Relaxed surfaces of SiO2 (Ia-3d)

Miller indices refer to the conventional cell with roughly a = 13.4 Å. A slab's termination, or an adsorbate's site, needn't be the most stable one. Unless it was free, the lattice is the bulk crystal's, which may come from another functional.

A (100) slab (96 O and 48 Si atoms), relaxed in r2SCAN:
144
Lattice="13.5339 0 0 0 13.5339 0 0 0 26.4697" pbc="T T F"
O 11.603 0.379 7.438
O 1.931 6.388 7.438
O 8.698 7.146 7.438
O 4.836 13.155 7.438
O 11.557 3.173 8.232
O 1.977 3.594 8.232
O 8.744 9.94 8.232
O 4.79 10.361 8.232
O 2.68 0.976 8.4
Si 12.055 1.637 8.441
Si 1.479 5.13 8.441
O 10.854 5.791 8.4
O 4.087 7.742 8.4
Si 8.246 8.404 8.441
Si 5.288 11.897 8.441
O 9.447 12.558 8.4
O 0.133 1.678 8.468
O 13.401 5.089 8.468
O 6.634 8.445 8.468
O 6.9 11.855 8.468
Si 4.181 0.447 8.724
Si 9.353 6.32 8.724
Si 2.586 7.214 8.724
Si 10.948 13.087 8.724
Si 1.626 2.129 8.87
Si 11.908 4.638 8.87
Si 5.141 8.896 8.87
Si 8.393 11.405 8.87
O 4.943 1.725 9.392
O 8.591 5.042 9.392
O 1.824 8.492 9.392
O 11.71 11.809 9.392
O 11.254 0.886 9.692
O 2.28 5.881 9.692
O 9.047 7.653 9.692
O 4.487 12.648 9.692
O 1.672 2.242 10.483
O 11.862 4.525 10.483
O 5.095 9.009 10.483
O 8.439 11.292 10.483
Si 5.029 2.193 10.957
Si 8.505 4.574 10.957
Si 1.738 8.96 10.957
Si 11.796 11.341 10.957
O 8.614 2.953 11.058
O 4.92 3.814 11.058
O 11.687 9.72 11.058
O 1.847 10.581 11.058
O 8.625 0.257 11.349
O 4.909 6.51 11.349
O 11.676 7.024 11.349
O 1.858 13.277 11.349
O 6.405 1.673 11.608
O 7.129 5.094 11.608
O 0.362 8.44 11.608
O 13.172 11.861 11.608
Si 2.209 1.297 11.683
Si 11.325 5.47 11.683
Si 4.558 8.064 11.683
Si 8.976 12.237 11.683
O 3.813 1.492 11.77
Si 8 1.669 11.842
Si 5.534 5.098 11.842
O 9.721 5.275 11.77
O 2.954 8.259 11.77
Si 12.301 8.436 11.842
Si 1.233 11.865 11.842
O 10.58 12.042 11.77
O 1.516 1.794 13.042
O 12.018 4.973 13.042
O 5.251 8.561 13.042
O 8.283 11.74 13.042
O 8.283 1.794 13.427
O 5.251 4.973 13.427
O 12.018 8.561 13.427
O 1.516 11.74 13.427
Si 1.233 1.669 14.627
Si 12.301 5.098 14.627
Si 5.534 8.436 14.627
Si 8 11.865 14.627
O 10.58 1.492 14.7
O 2.954 5.275 14.7
O 9.721 8.259 14.7
O 3.813 12.042 14.7
Si 8.976 1.297 14.787
Si 4.558 5.47 14.787
Si 11.325 8.064 14.787
Si 2.209 12.237 14.787
O 13.172 1.673 14.862
O 0.362 5.094 14.862
O 7.129 8.44 14.862
O 6.405 11.861 14.862
O 1.858 0.257 15.12
O 11.676 6.51 15.12
O 4.909 7.024 15.12
O 8.625 13.277 15.12
O 1.847 2.953 15.412
O 11.687 3.814 15.412
O 4.92 9.72 15.412
O 8.614 10.581 15.412
Si 11.796 2.193 15.512
Si 1.738 4.574 15.512
Si 8.505 8.96 15.512
Si 5.029 11.341 15.512
O 8.439 2.242 15.987
O 5.095 4.525 15.987
O 11.862 9.009 15.987
O 1.672 11.292 15.987
O 4.487 0.886 16.778
O 9.047 5.881 16.778
O 2.28 7.653 16.778
O 11.254 12.648 16.778
O 11.71 1.725 17.077
O 1.824 5.042 17.077
O 8.591 8.492 17.077
O 4.943 11.809 17.077
Si 8.393 2.129 17.6
Si 5.141 4.638 17.6
Si 11.908 8.896 17.6
Si 1.626 11.405 17.6
Si 10.948 0.447 17.746
Si 2.586 6.32 17.746
Si 9.353 7.214 17.746
Si 4.181 13.087 17.746
Si 5.288 1.637 18.028
O 6.9 1.678 18.002
O 6.634 5.089 18.002
Si 8.246 5.13 18.028
Si 1.479 8.404 18.028
O 13.401 8.445 18.002
O 0.133 11.855 18.002
Si 12.055 11.897 18.028
O 9.447 0.976 18.07
O 4.087 5.791 18.07
O 10.854 7.742 18.07
O 2.68 12.558 18.07
O 4.79 3.173 18.238
O 8.744 3.594 18.238
O 1.977 9.94 18.238
O 11.557 10.361 18.238
O 4.836 0.379 19.031
O 8.698 6.388 19.031
O 1.931 7.146 19.031
O 11.603 13.155 19.031
